Relaxed structures from a DFT study of gaseous SbH2; name: antimony dihydride

They can include metastable forms and fragments. An ion may have rearranged or come apart. Learned potentials proposed many of the starting structures.

The neutral form of SbH2 (2 H and 1 Sb atoms, doublet), relaxed in ωB97X-D3(BJ):
3
pbc="F F F"
Sb -0.333 0.449 -0.568
H -0.716 0.094 1.053
H 1.049 -0.543 -0.485

The cation of SbH2 (2 H and 1 Sb atoms, charge +1, singlet), relaxed in ωB97X-D3(BJ):
3
pbc="F F F"
Sb -0.312 0.475 -0.557
H -0.723 0.082 1.043
H 1.035 -0.556 -0.485

The anion of SbH2 (2 H and 1 Sb atoms, charge -1, singlet), relaxed in ωB97X-D3(BJ):
3
pbc="F F F"
Sb -0.337 0.445 -0.579
H -0.73 0.1 1.061
H 1.067 -0.545 -0.482
